Relaxed structures from a DFT study of trisilylamine adsorbed on hydroxylated wurtzite ZnO(10-10), with 3.0 terminal OH, 3.0 bridging OH and 3.0 H2O per nm²

They can include metastable forms and reference structures, such as a clean host or a free molecule. Learned potentials proposed many of the starting structures, and made any amorphous part.

A slab (H41NO80Si3Zn64), relaxed in r2SCAN+rVV10 with the first 88 atoms held:
189
Lattice="12.9027 0 0 0 10.3924 0 0 0 35" pbc="T T F"
H 1.854 4.167 5.003
H 8.318 4.17 5.008
H 1.847 9.373 5
H 8.319 9.37 5.009
H 6.069 4.037 5.57
H 12.515 4.037 5.569
H 6.075 9.238 5.571
H 12.517 9.236 5.568
O 1.286 4.003 5.761
O 5.088 4.026 5.765
O 7.744 4.007 5.762
O 11.533 4.026 5.764
O 1.282 9.206 5.76
O 5.092 9.226 5.764
O 7.747 9.205 5.763
O 11.533 9.224 5.76
H 4.942 3.122 6.176
H 11.389 3.121 6.174
H 4.946 8.321 6.171
H 11.388 8.32 6.169
H 1.544 2.453 6.562
H 7.999 2.456 6.565
H 1.546 7.647 6.561
H 8.002 7.651 6.565
O 4.84 1.925 7.349
O 11.291 1.925 7.347
Zn 1.596 5.087 7.326
Zn 8.048 5.091 7.327
O 4.841 7.121 7.347
O 11.292 7.121 7.347
Zn 1.595 10.286 7.326
Zn 8.048 10.287 7.33
Zn 4.858 0.016 7.388
Zn 11.307 0.016 7.384
O 1.598 1.899 7.387
O 8.049 1.902 7.389
Zn 4.857 5.213 7.388
Zn 11.308 5.212 7.388
O 1.599 7.095 7.386
O 8.051 7.097 7.39
Zn 3.285 2.573 8.286
Zn 6.37 2.577 8.334
Zn 9.738 2.574 8.288
Zn 12.822 2.575 8.333
O 3.223 4.545 8.29
O 9.675 4.546 8.292
Zn 3.287 7.769 8.285
Zn 6.372 7.772 8.333
Zn 9.739 7.77 8.288
Zn 12.823 7.772 8.332
O 3.223 9.742 8.289
O 9.676 9.742 8.292
O 0.008 4.541 8.365
O 6.46 4.542 8.366
O 0.007 9.737 8.365
O 6.46 9.737 8.367
O 3.217 1.942 10.145
O 9.669 1.943 10.146
O 3.217 7.139 10.144
O 9.669 7.139 10.147
O 0 1.941 10.18
O 6.451 1.942 10.181
Zn 0.002 5.164 10.217
Zn 3.221 5.161 10.169
Zn 6.453 5.164 10.218
Zn 9.673 5.161 10.171
O 0 7.138 10.18
O 6.451 7.138 10.181
Zn 0.001 10.359 10.217
Zn 3.221 10.357 10.169
Zn 6.452 10.36 10.218
Zn 9.673 10.357 10.171
Zn 1.617 2.58 11.08
Zn 4.825 2.575 11.082
Zn 8.068 2.58 11.08
Zn 11.278 2.576 11.082
O 1.624 4.546 11.136
O 4.824 4.545 11.131
O 8.075 4.546 11.136
O 11.277 4.545 11.132
Zn 1.617 7.777 11.079
Zn 4.826 7.771 11.081
Zn 8.068 7.777 11.08
Zn 11.279 7.772 11.082
O 1.623 9.742 11.136
O 4.824 9.74 11.131
O 8.075 9.743 11.136
O 11.276 9.74 11.132
O 1.597 1.962 12.954
O 4.84 1.961 12.957
O 8.048 1.963 12.953
O 11.296 1.961 12.959
Zn 1.609 5.19 12.989
Zn 4.84 5.184 12.983
Zn 8.053 5.193 12.985
Zn 11.294 5.183 12.984
O 1.598 7.16 12.951
O 4.846 7.156 12.955
O 8.05 7.162 12.954
O 11.293 7.155 12.956
Zn 1.607 10.386 12.99
Zn 4.842 10.381 12.983
Zn 8.06 10.387 12.989
Zn 11.293 10.382 12.984
Zn 0.001 2.576 13.924
Zn 3.215 2.582 13.882
Zn 6.447 2.583 13.914
Zn 9.668 2.582 13.875
O 0.003 4.554 13.924
O 3.222 4.555 13.901
O 6.452 4.56 13.93
O 9.668 4.554 13.891
Zn 3.22 7.782 13.87
Zn 6.449 7.777 13.919
Zn 9.67 7.784 13.876
Zn 12.9 7.779 13.913
O 0 9.757 13.931
O 3.223 9.754 13.901
O 6.454 9.754 13.926
O 9.674 9.756 13.905
Zn 3.303 0 15.747
O 3.207 1.965 15.732
O 9.661 1.957 15.724
Zn 3.305 5.189 15.746
Zn 9.733 5.202 15.728
O 3.221 7.153 15.715
O 9.665 7.166 15.727
O 6.445 1.966 15.791
O 12.899 1.966 15.806
Zn 6.379 5.191 15.789
Zn 12.838 5.185 15.781
O 6.451 7.163 15.798
O 12.896 7.158 15.787
Zn 6.385 10.386 15.784
Zn 9.755 10.383 15.753
Zn 12.834 10.384 15.794
Zn 4.814 2.634 16.705
Zn 11.263 2.636 16.697
O 1.626 4.515 16.682
O 4.833 4.543 16.74
O 8.068 4.518 16.69
O 11.265 4.548 16.701
Zn 1.628 7.705 16.74
Zn 4.815 7.83 16.7
Zn 11.274 7.826 16.707
O 1.621 9.705 16.675
O 4.836 9.738 16.73
O 8.07 9.713 16.695
O 11.284 9.738 16.749
Zn 1.621 2.505 16.79
Zn 8.069 2.512 16.753
Zn 8.075 7.706 16.767
H 1.665 5.064 17.509
H 8.126 5.071 17.514
H 1.687 10.26 17.502
H 8.116 10.267 17.518
H 11.175 5.701 17.847
H 4.759 0.541 17.909
H 11.166 0.546 17.928
H 4.717 5.742 17.918
O 1.967 1.362 18.311
O 4.611 1.442 18.325
O 8.37 1.435 18.325
O 10.998 1.45 18.329
O 1.918 6.641 18.316
O 4.574 6.647 18.326
O 8.399 6.618 18.328
O 11.057 6.593 18.308
H 3.627 1.438 18.515
H 10.008 1.455 18.506
H 10.078 6.619 18.514
H 3.591 6.668 18.516
H 12.87 3.501 18.559
H 1.327 6.853 19.046
H 1.407 1.497 19.08
H 7.798 1.601 19.079
H 7.832 6.777 19.087
H 2.725 4 19.692
Si 12.488 3.577 19.993
H 11.033 3.809 20.125
H 0.117 7.492 20.523
H 12.886 2.285 20.616
N 0.466 4.86 20.758
Si 2.188 4.646 20.919
H 2.819 5.971 21.127
H 11.177 6.176 21.391
Si 12.649 6.317 21.361
H 2.507 3.77 22.075
H 0.255 6.589 22.73

A slab (H41NO80Si3Zn64), relaxed in r2SCAN+rVV10 with the first 88 atoms held:
189
Lattice="12.9027 0 0 0 10.3924 0 0 0 35" pbc="T T F"
H 1.854 4.167 5.003
H 8.318 4.17 5.008
H 1.847 9.373 5
H 8.319 9.37 5.009
H 6.069 4.037 5.57
H 12.515 4.037 5.569
H 6.075 9.238 5.571
H 12.517 9.236 5.568
O 1.286 4.003 5.761
O 5.088 4.026 5.765
O 7.744 4.007 5.762
O 11.533 4.026 5.764
O 1.282 9.206 5.76
O 5.092 9.226 5.764
O 7.747 9.205 5.763
O 11.533 9.224 5.76
H 4.942 3.122 6.176
H 11.389 3.121 6.174
H 4.946 8.321 6.171
H 11.388 8.32 6.169
H 1.544 2.453 6.562
H 7.999 2.456 6.565
H 1.546 7.647 6.561
H 8.002 7.651 6.565
O 4.84 1.925 7.349
O 11.291 1.925 7.347
Zn 1.596 5.087 7.326
Zn 8.048 5.091 7.327
O 4.841 7.121 7.347
O 11.292 7.121 7.347
Zn 1.595 10.286 7.326
Zn 8.048 10.287 7.33
Zn 4.858 0.016 7.388
Zn 11.307 0.016 7.384
O 1.598 1.899 7.387
O 8.049 1.902 7.389
Zn 4.857 5.213 7.388
Zn 11.308 5.212 7.388
O 1.599 7.095 7.386
O 8.051 7.097 7.39
Zn 3.285 2.573 8.286
Zn 6.37 2.577 8.334
Zn 9.738 2.574 8.288
Zn 12.822 2.575 8.333
O 3.223 4.545 8.29
O 9.675 4.546 8.292
Zn 3.287 7.769 8.285
Zn 6.372 7.772 8.333
Zn 9.739 7.77 8.288
Zn 12.823 7.772 8.332
O 3.223 9.742 8.289
O 9.676 9.742 8.292
O 0.008 4.541 8.365
O 6.46 4.542 8.366
O 0.007 9.737 8.365
O 6.46 9.737 8.367
O 3.217 1.942 10.145
O 9.669 1.943 10.146
O 3.217 7.139 10.144
O 9.669 7.139 10.147
O 0 1.941 10.18
O 6.451 1.942 10.181
Zn 0.002 5.164 10.217
Zn 3.221 5.161 10.169
Zn 6.453 5.164 10.218
Zn 9.673 5.161 10.171
O 0 7.138 10.18
O 6.451 7.138 10.181
Zn 0.001 10.359 10.217
Zn 3.221 10.357 10.169
Zn 6.452 10.36 10.218
Zn 9.673 10.357 10.171
Zn 1.617 2.58 11.08
Zn 4.825 2.575 11.082
Zn 8.068 2.58 11.08
Zn 11.278 2.576 11.082
O 1.624 4.546 11.136
O 4.824 4.545 11.131
O 8.075 4.546 11.136
O 11.277 4.545 11.132
Zn 1.617 7.777 11.079
Zn 4.826 7.771 11.081
Zn 8.068 7.777 11.08
Zn 11.279 7.772 11.082
O 1.623 9.742 11.136
O 4.824 9.74 11.131
O 8.075 9.743 11.136
O 11.276 9.74 11.132
O 1.597 1.963 12.953
O 4.842 1.96 12.957
O 8.048 1.965 12.954
O 11.294 1.96 12.957
Zn 1.608 5.189 12.99
Zn 4.841 5.183 12.984
Zn 8.057 5.191 12.988
Zn 11.294 5.185 12.984
O 1.6 7.157 12.95
O 4.845 7.156 12.956
O 8.047 7.16 12.953
O 11.294 7.157 12.956
Zn 1.609 10.387 12.989
Zn 4.841 10.38 12.983
Zn 8.053 10.389 12.986
Zn 11.293 10.38 12.984
Zn 3.216 2.583 13.879
Zn 6.447 2.581 13.919
Zn 9.669 2.585 13.874
Zn 12.901 2.58 13.918
O 0.001 4.557 13.928
O 3.222 4.555 13.902
O 6.454 4.559 13.93
O 9.672 4.558 13.9
Zn 0.001 7.776 13.913
Zn 3.219 7.779 13.875
Zn 6.448 7.776 13.92
Zn 9.668 7.78 13.873
O 0.002 9.754 13.925
O 3.222 9.752 13.901
O 6.452 9.754 13.93
O 9.668 9.752 13.894
Zn 9.736 0.006 15.733
O 3.209 1.958 15.726
O 9.662 1.97 15.726
Zn 9.75 5.189 15.744
O 3.214 7.154 15.72
O 9.664 7.154 15.721
Zn 3.303 10.386 15.747
O 6.445 1.965 15.796
O 12.896 1.966 15.796
Zn 3.297 5.188 15.75
Zn 6.381 5.188 15.789
Zn 12.841 5.183 15.789
O 6.45 7.161 15.8
O 12.9 7.157 15.788
Zn 6.379 10.384 15.789
Zn 12.837 10.386 15.783
Zn 4.811 2.632 16.704
Zn 11.269 2.631 16.71
O 1.619 4.505 16.688
O 4.832 4.54 16.735
O 8.071 4.517 16.695
O 11.282 4.544 16.738
Zn 4.812 7.826 16.705
Zn 11.272 7.838 16.681
O 1.623 9.707 16.678
O 4.832 9.735 16.736
O 8.068 9.713 16.691
O 11.269 9.745 16.706
Zn 1.621 2.505 16.77
Zn 8.07 2.509 16.763
Zn 1.623 7.703 16.761
Zn 8.077 7.707 16.759
H 1.676 5.079 17.505
H 8.127 5.066 17.52
H 1.667 10.254 17.509
H 8.123 10.268 17.514
H 4.728 0.54 17.914
H 11.176 0.524 17.878
H 4.73 5.736 17.916
H 11.187 5.718 17.87
O 1.923 1.407 18.325
O 4.579 1.443 18.324
O 8.386 1.424 18.326
O 11.043 1.418 18.319
O 1.927 6.581 18.297
O 4.579 6.639 18.327
O 8.418 6.636 18.329
O 11.043 6.624 18.298
H 10.061 1.436 18.516
H 3.597 1.451 18.518
H 3.596 6.642 18.516
H 10.053 6.643 18.488
H 12.805 8.909 18.752
H 1.305 6.718 19.023
H 1.352 1.563 19.082
H 7.814 1.58 19.081
H 7.873 6.808 19.101
H 12.575 4.771 19.811
H 10.896 8.63 20.226
Si 12.374 8.671 20.156
N 0.183 7.218 20.795
Si 12.258 5.69 20.936
H 10.795 5.884 21.042
H 2.49 8.461 20.954
H 12.875 9.812 20.967
H 2.452 6.105 21.53
Si 1.713 7.387 21.621
H 12.754 5.052 22.184
H 1.529 7.741 23.051

A slab (H41NO80Si3Zn64), relaxed in r2SCAN+rVV10 with the first 88 atoms held:
189
Lattice="12.9027 0 0 0 10.3924 0 0 0 35" pbc="T T F"
H 1.854 4.167 5.003
H 8.318 4.17 5.008
H 1.847 9.373 5
H 8.319 9.37 5.009
H 6.069 4.037 5.57
H 12.515 4.037 5.569
H 6.075 9.238 5.571
H 12.517 9.236 5.568
O 1.286 4.003 5.761
O 5.088 4.026 5.765
O 7.744 4.007 5.762
O 11.533 4.026 5.764
O 1.282 9.206 5.76
O 5.092 9.226 5.764
O 7.747 9.205 5.763
O 11.533 9.224 5.76
H 4.942 3.122 6.176
H 11.389 3.121 6.174
H 4.946 8.321 6.171
H 11.388 8.32 6.169
H 1.544 2.453 6.562
H 7.999 2.456 6.565
H 1.546 7.647 6.561
H 8.002 7.651 6.565
O 4.84 1.925 7.349
O 11.291 1.925 7.347
Zn 1.596 5.087 7.326
Zn 8.048 5.091 7.327
O 4.841 7.121 7.347
O 11.292 7.121 7.347
Zn 1.595 10.286 7.326
Zn 8.048 10.287 7.33
Zn 4.858 0.016 7.388
Zn 11.307 0.016 7.384
O 1.598 1.899 7.387
O 8.049 1.902 7.389
Zn 4.857 5.213 7.388
Zn 11.308 5.212 7.388
O 1.599 7.095 7.386
O 8.051 7.097 7.39
Zn 3.285 2.573 8.286
Zn 6.37 2.577 8.334
Zn 9.738 2.574 8.288
Zn 12.822 2.575 8.333
O 3.223 4.545 8.29
O 9.675 4.546 8.292
Zn 3.287 7.769 8.285
Zn 6.372 7.772 8.333
Zn 9.739 7.77 8.288
Zn 12.823 7.772 8.332
O 3.223 9.742 8.289
O 9.676 9.742 8.292
O 0.008 4.541 8.365
O 6.46 4.542 8.366
O 0.007 9.737 8.365
O 6.46 9.737 8.367
O 3.217 1.942 10.145
O 9.669 1.943 10.146
O 3.217 7.139 10.144
O 9.669 7.139 10.147
O 0 1.941 10.18
O 6.451 1.942 10.181
Zn 0.002 5.164 10.217
Zn 3.221 5.161 10.169
Zn 6.453 5.164 10.218
Zn 9.673 5.161 10.171
O 0 7.138 10.18
O 6.451 7.138 10.181
Zn 0.001 10.359 10.217
Zn 3.221 10.357 10.169
Zn 6.452 10.36 10.218
Zn 9.673 10.357 10.171
Zn 1.617 2.58 11.08
Zn 4.825 2.575 11.082
Zn 8.068 2.58 11.08
Zn 11.278 2.576 11.082
O 1.624 4.546 11.136
O 4.824 4.545 11.131
O 8.075 4.546 11.136
O 11.277 4.545 11.132
Zn 1.617 7.777 11.079
Zn 4.826 7.771 11.081
Zn 8.068 7.777 11.08
Zn 11.279 7.772 11.082
O 1.623 9.742 11.136
O 4.824 9.74 11.131
O 8.075 9.743 11.136
O 11.276 9.74 11.132
O 1.6 1.961 12.951
O 4.845 1.959 12.957
O 8.047 1.963 12.953
O 11.294 1.96 12.956
Zn 1.609 5.191 12.989
Zn 4.841 5.184 12.983
Zn 8.054 5.192 12.986
Zn 11.293 5.184 12.984
O 1.597 7.16 12.952
O 4.843 7.157 12.957
O 8.048 7.161 12.954
O 11.294 7.156 12.957
Zn 1.608 10.385 12.99
Zn 4.841 10.379 12.984
Zn 8.057 10.387 12.988
Zn 11.294 10.381 12.983
Zn 0 2.58 13.913
Zn 3.219 2.583 13.876
Zn 6.448 2.58 13.92
Zn 9.668 2.584 13.873
O 0.003 4.558 13.925
O 3.222 4.555 13.901
O 6.452 4.558 13.93
O 9.669 4.557 13.894
Zn 3.216 7.779 13.879
Zn 6.447 7.777 13.918
Zn 9.669 7.781 13.874
Zn 12.901 7.776 13.918
O 0.001 9.753 13.928
O 3.222 9.751 13.902
O 6.454 9.755 13.93
O 9.672 9.753 13.9
O 3.214 1.958 15.721
O 9.664 1.958 15.722
Zn 3.302 5.19 15.747
Zn 9.738 5.201 15.734
O 3.209 7.154 15.726
O 9.662 7.166 15.726
Zn 9.75 10.386 15.743
O 6.45 1.965 15.8
O 12.899 1.961 15.788
Zn 6.379 5.188 15.789
Zn 12.837 5.189 15.784
O 6.445 7.161 15.796
O 12.896 7.162 15.796
Zn 3.298 10.385 15.75
Zn 6.381 10.385 15.789
Zn 12.841 10.38 15.788
Zn 4.812 2.63 16.705
Zn 11.272 2.641 16.683
O 1.622 4.511 16.68
O 4.832 4.539 16.736
O 8.069 4.517 16.691
O 11.27 4.549 16.709
Zn 4.811 7.828 16.704
Zn 11.269 7.827 16.709
O 1.619 9.702 16.686
O 4.832 9.737 16.735
O 8.071 9.713 16.695
O 11.282 9.74 16.736
Zn 1.623 2.506 16.762
Zn 8.077 2.511 16.76
Zn 1.621 7.701 16.77
Zn 8.07 7.705 16.763
H 1.667 5.058 17.51
H 8.123 5.072 17.515
H 1.676 10.275 17.504
H 8.127 10.262 17.52
H 4.729 0.541 17.917
H 11.186 0.518 17.863
H 4.728 5.736 17.915
H 11.177 5.722 17.881
O 1.926 1.384 18.296
O 4.579 1.443 18.328
O 8.418 1.438 18.328
O 11.043 1.423 18.297
O 1.923 6.606 18.326
O 4.579 6.64 18.325
O 8.386 6.621 18.326
O 11.042 6.617 18.32
H 3.596 1.446 18.517
H 10.053 1.443 18.487
H 3.597 6.648 18.519
H 10.06 6.636 18.516
H 12.8 3.696 18.782
H 1.3 1.517 19.02
H 7.874 1.61 19.101
H 1.353 6.765 19.083
H 7.814 6.779 19.081
H 12.569 9.932 19.766
Si 12.37 3.434 20.182
H 10.892 3.398 20.254
N 0.175 1.968 20.797
Si 12.251 0.438 20.906
H 10.787 0.628 21.016
H 2.482 3.206 20.997
H 12.877 4.559 21.012
H 2.442 0.837 21.51
Si 1.702 2.116 21.633
H 12.746 10.169 22.143
H 1.513 2.432 23.07

A slab (H41NO80Si3Zn64), relaxed in r2SCAN+rVV10 with the first 88 atoms held:
189
Lattice="12.9027 0 0 0 10.3924 0 0 0 35" pbc="T T F"
H 1.854 4.167 5.003
H 8.318 4.17 5.008
H 1.847 9.373 5
H 8.319 9.37 5.009
H 6.069 4.037 5.57
H 12.515 4.037 5.569
H 6.075 9.238 5.571
H 12.517 9.236 5.568
O 1.286 4.003 5.761
O 5.088 4.026 5.765
O 7.744 4.007 5.762
O 11.533 4.026 5.764
O 1.282 9.206 5.76
O 5.092 9.226 5.764
O 7.747 9.205 5.763
O 11.533 9.224 5.76
H 4.942 3.122 6.176
H 11.389 3.121 6.174
H 4.946 8.321 6.171
H 11.388 8.32 6.169
H 1.544 2.453 6.562
H 7.999 2.456 6.565
H 1.546 7.647 6.561
H 8.002 7.651 6.565
O 4.84 1.925 7.349
O 11.291 1.925 7.347
Zn 1.596 5.087 7.326
Zn 8.048 5.091 7.327
O 4.841 7.121 7.347
O 11.292 7.121 7.347
Zn 1.595 10.286 7.326
Zn 8.048 10.287 7.33
Zn 4.858 0.016 7.388
Zn 11.307 0.016 7.384
O 1.598 1.899 7.387
O 8.049 1.902 7.389
Zn 4.857 5.213 7.388
Zn 11.308 5.212 7.388
O 1.599 7.095 7.386
O 8.051 7.097 7.39
Zn 3.285 2.573 8.286
Zn 6.37 2.577 8.334
Zn 9.738 2.574 8.288
Zn 12.822 2.575 8.333
O 3.223 4.545 8.29
O 9.675 4.546 8.292
Zn 3.287 7.769 8.285
Zn 6.372 7.772 8.333
Zn 9.739 7.77 8.288
Zn 12.823 7.772 8.332
O 3.223 9.742 8.289
O 9.676 9.742 8.292
O 0.008 4.541 8.365
O 6.46 4.542 8.366
O 0.007 9.737 8.365
O 6.46 9.737 8.367
O 3.217 1.942 10.145
O 9.669 1.943 10.146
O 3.217 7.139 10.144
O 9.669 7.139 10.147
O 0 1.941 10.18
O 6.451 1.942 10.181
Zn 0.002 5.164 10.217
Zn 3.221 5.161 10.169
Zn 6.453 5.164 10.218
Zn 9.673 5.161 10.171
O 0 7.138 10.18
O 6.451 7.138 10.181
Zn 0.001 10.359 10.217
Zn 3.221 10.357 10.169
Zn 6.452 10.36 10.218
Zn 9.673 10.357 10.171
Zn 1.617 2.58 11.08
Zn 4.825 2.575 11.082
Zn 8.068 2.58 11.08
Zn 11.278 2.576 11.082
O 1.624 4.546 11.136
O 4.824 4.545 11.131
O 8.075 4.546 11.136
O 11.277 4.545 11.132
Zn 1.617 7.777 11.079
Zn 4.826 7.771 11.081
Zn 8.068 7.777 11.08
Zn 11.279 7.772 11.082
O 1.623 9.742 11.136
O 4.824 9.74 11.131
O 8.075 9.743 11.136
O 11.276 9.74 11.132
O 1.598 1.962 12.952
O 4.842 1.959 12.955
O 8.049 1.964 12.952
O 11.296 1.96 12.957
Zn 1.607 5.191 12.989
Zn 4.84 5.185 12.982
Zn 8.06 5.191 12.988
Zn 11.295 5.186 12.984
O 1.596 7.16 12.954
O 4.84 7.157 12.957
O 8.05 7.16 12.953
O 11.296 7.158 12.959
Zn 1.609 10.386 12.989
Zn 4.841 10.38 12.982
Zn 8.059 10.388 12.987
Zn 11.294 10.38 12.984
Zn -0.001 2.582 13.916
Zn 3.217 2.584 13.875
Zn 6.447 2.581 13.913
Zn 9.669 2.587 13.871
O 0.002 4.56 13.931
O 3.222 4.557 13.9
O 6.453 4.558 13.922
O 9.675 4.559 13.902
Zn 3.215 7.778 13.881
Zn 6.449 7.777 13.913
Zn 9.669 7.779 13.878
Zn 12.901 7.776 13.925
O 0.003 9.753 13.927
O 3.224 9.75 13.899
O 6.454 9.755 13.925
O 9.672 9.752 13.898
O 3.213 1.959 15.721
O 9.66 1.963 15.719
Zn 3.3 5.189 15.746
Zn 9.753 5.194 15.747
O 3.207 7.154 15.729
O 9.662 7.16 15.729
Zn 3.31 10.388 15.743
Zn 9.746 10.391 15.74
O 6.444 1.963 15.789
O 12.898 1.965 15.794
Zn 6.384 5.188 15.78
Zn 12.838 5.19 15.791
O 6.447 7.16 15.789
O 12.895 7.164 15.807
Zn 6.381 10.384 15.784
Zn 12.842 10.384 15.786
Zn 4.815 2.632 16.7
Zn 11.267 2.639 16.691
O 1.621 4.506 16.684
O 4.835 4.541 16.73
O 8.071 4.514 16.68
O 11.284 4.548 16.74
Zn 4.815 7.826 16.699
Zn 11.262 7.837 16.711
O 1.633 9.709 16.674
O 4.836 9.734 16.734
O 8.068 9.709 16.688
O 11.281 9.747 16.721
Zn 1.624 2.503 16.763
Zn 8.068 2.513 16.751
Zn 1.62 7.702 16.779
Zn 8.069 7.703 16.762
H 1.687 5.069 17.505
H 8.116 5.074 17.504
H 1.676 10.254 17.503
H 8.118 10.253 17.516
H 4.737 0.542 17.913
H 11.155 0.538 17.879
H 4.751 5.731 17.901
H 11.173 5.737 17.916
O 1.935 1.416 18.322
O 4.587 1.446 18.321
O 8.379 1.44 18.323
O 11.001 1.441 18.299
O 1.95 6.579 18.319
O 4.608 6.632 18.321
O 8.353 6.588 18.314
O 11.008 6.639 18.328
H 3.603 1.453 18.51
H 10.008 1.46 18.469
H 3.63 6.635 18.525
H 10.022 6.636 18.509
H 0.181 8.884 18.762
H 9.651 9.149 19.042
H 1.386 1.595 19.091
H 7.828 1.615 19.091
H 1.347 6.673 19.061
H 7.765 6.729 19.061
Si 0.094 8.979 20.245
H 12.883 1.79 20.519
Si 10.007 9.199 20.485
H 1.296 9.691 20.744
N 11.591 9.864 20.731
H 0.077 7.594 20.781
H 9.951 7.816 21.017
H 10.539 1.858 21.151
H 9.015 10.047 21.189
Si 11.807 1.107 21.283
H 12.226 1.115 22.709

A slab (H41NO80Si3Zn64), relaxed in r2SCAN+rVV10 with the first 88 atoms held:
189
Lattice="12.9027 0 0 0 10.3924 0 0 0 35" pbc="T T F"
H 1.854 4.167 5.003
H 8.318 4.17 5.008
H 1.847 9.373 5
H 8.319 9.37 5.009
H 6.069 4.037 5.57
H 12.515 4.037 5.569
H 6.075 9.238 5.571
H 12.517 9.236 5.568
O 1.286 4.003 5.761
O 5.088 4.026 5.765
O 7.744 4.007 5.762
O 11.533 4.026 5.764
O 1.282 9.206 5.76
O 5.092 9.226 5.764
O 7.747 9.205 5.763
O 11.533 9.224 5.76
H 4.942 3.122 6.176
H 11.389 3.121 6.174
H 4.946 8.321 6.171
H 11.388 8.32 6.169
H 1.544 2.453 6.562
H 7.999 2.456 6.565
H 1.546 7.647 6.561
H 8.002 7.651 6.565
O 4.84 1.925 7.349
O 11.291 1.925 7.347
Zn 1.596 5.087 7.326
Zn 8.048 5.091 7.327
O 4.841 7.121 7.347
O 11.292 7.121 7.347
Zn 1.595 10.286 7.326
Zn 8.048 10.287 7.33
Zn 4.858 0.016 7.388
Zn 11.307 0.016 7.384
O 1.598 1.899 7.387
O 8.049 1.902 7.389
Zn 4.857 5.213 7.388
Zn 11.308 5.212 7.388
O 1.599 7.095 7.386
O 8.051 7.097 7.39
Zn 3.285 2.573 8.286
Zn 6.37 2.577 8.334
Zn 9.738 2.574 8.288
Zn 12.822 2.575 8.333
O 3.223 4.545 8.29
O 9.675 4.546 8.292
Zn 3.287 7.769 8.285
Zn 6.372 7.772 8.333
Zn 9.739 7.77 8.288
Zn 12.823 7.772 8.332
O 3.223 9.742 8.289
O 9.676 9.742 8.292
O 0.008 4.541 8.365
O 6.46 4.542 8.366
O 0.007 9.737 8.365
O 6.46 9.737 8.367
O 3.217 1.942 10.145
O 9.669 1.943 10.146
O 3.217 7.139 10.144
O 9.669 7.139 10.147
O 0 1.941 10.18
O 6.451 1.942 10.181
Zn 0.002 5.164 10.217
Zn 3.221 5.161 10.169
Zn 6.453 5.164 10.218
Zn 9.673 5.161 10.171
O 0 7.138 10.18
O 6.451 7.138 10.181
Zn 0.001 10.359 10.217
Zn 3.221 10.357 10.169
Zn 6.452 10.36 10.218
Zn 9.673 10.357 10.171
Zn 1.617 2.58 11.08
Zn 4.825 2.575 11.082
Zn 8.068 2.58 11.08
Zn 11.278 2.576 11.082
O 1.624 4.546 11.136
O 4.824 4.545 11.131
O 8.075 4.546 11.136
O 11.277 4.545 11.132
Zn 1.617 7.777 11.079
Zn 4.826 7.771 11.081
Zn 8.068 7.777 11.08
Zn 11.279 7.772 11.082
O 1.623 9.742 11.136
O 4.824 9.74 11.131
O 8.075 9.743 11.136
O 11.276 9.74 11.132
O 1.598 1.965 12.952
O 4.842 1.959 12.956
O 8.052 1.96 12.952
O 11.283 1.966 12.961
Zn 1.607 5.189 12.99
Zn 4.836 5.182 12.982
Zn 8.061 5.191 12.989
Zn 11.291 5.182 12.984
O 1.599 7.158 12.951
O 4.839 7.155 12.955
O 8.051 7.161 12.957
O 11.295 7.155 12.957
Zn 1.612 10.389 12.986
Zn 4.84 10.38 12.984
Zn 8.055 10.383 12.991
Zn 11.291 10.386 12.98
Zn 3.22 2.58 13.882
Zn 6.453 2.574 13.918
Zn 9.657 2.579 13.898
Zn 12.897 2.588 13.906
O -0.001 4.566 13.934
O 3.219 4.554 13.904
O 6.452 4.554 13.914
O 9.673 4.553 13.905
Zn 0 7.773 13.914
Zn 3.216 7.78 13.878
Zn 6.443 7.779 13.911
Zn 9.673 7.786 13.873
O 0.003 9.75 13.914
O 3.22 9.752 13.905
O 6.449 9.754 13.931
O 9.676 9.757 13.901
Zn 9.744 0.016 15.744
O 3.211 1.961 15.73
Zn 9.767 5.181 15.748
O 3.209 7.149 15.724
O 9.68 7.146 15.723
Zn 6.369 0.013 15.793
Zn 12.851 0.002 15.761
O 6.455 1.978 15.792
O 9.637 1.976 15.76
O 12.886 1.973 15.777
Zn 3.292 5.183 15.752
Zn 6.358 5.158 15.771
Zn 12.833 5.187 15.797
O 6.432 7.132 15.785
O 12.9 7.161 15.795
Zn 3.3 10.389 15.752
O 8.065 9.705 16.607
Zn 4.825 2.618 16.725
Zn 11.254 2.639 16.704
O 1.614 4.511 16.699
O 4.822 4.532 16.741
O 8.071 4.54 16.655
Zn 8.061 7.673 16.686
Zn 4.81 7.827 16.698
Zn 11.274 7.838 16.692
O 1.614 9.71 16.685
O 4.828 9.732 16.735
O 11.29 9.747 16.71
Zn 1.611 2.503 16.754
O 11.284 4.549 16.763
Zn 1.625 7.706 16.765
Zn 8.055 2.435 16.883
H 1.67 5.064 17.523
H 1.656 10.278 17.504
H 8.107 4.884 17.558
H 8.173 9.95 17.558
H 11.29 0.441 17.8
H 4.701 0.541 17.949
H 4.731 5.723 17.893
H 11.155 5.75 17.927
O 1.881 1.403 18.313
O 4.533 1.446 18.337
O 11.319 1.356 18.271
O 1.944 6.624 18.328
O 4.606 6.627 18.316
O 11.063 6.664 18.333
H 8.088 2.073 18.394
H 3.55 1.449 18.52
H 3.627 6.649 18.524
O 8.422 7.217 18.539
H 10.113 6.748 18.601
H 10.553 1.381 18.872
H 1.255 1.537 19.03
H 7.665 6.896 19.041
H 1.375 6.786 19.085
H 8.653 8.752 19.125
O 8.741 9.749 19.171
H 9.928 3.791 19.497
Si 8.419 0.21 20.534
H 7.085 0.84 20.491
Si 9.285 3.16 20.683
H 7.831 3.43 20.677
N 9.619 1.448 20.758
H 11.483 10.014 21.088
H 12.163 1.946 21.222
Si 11.097 0.972 21.563
H 8.522 9.66 21.681
H 9.896 3.779 21.89
H 10.934 0.942 23.037
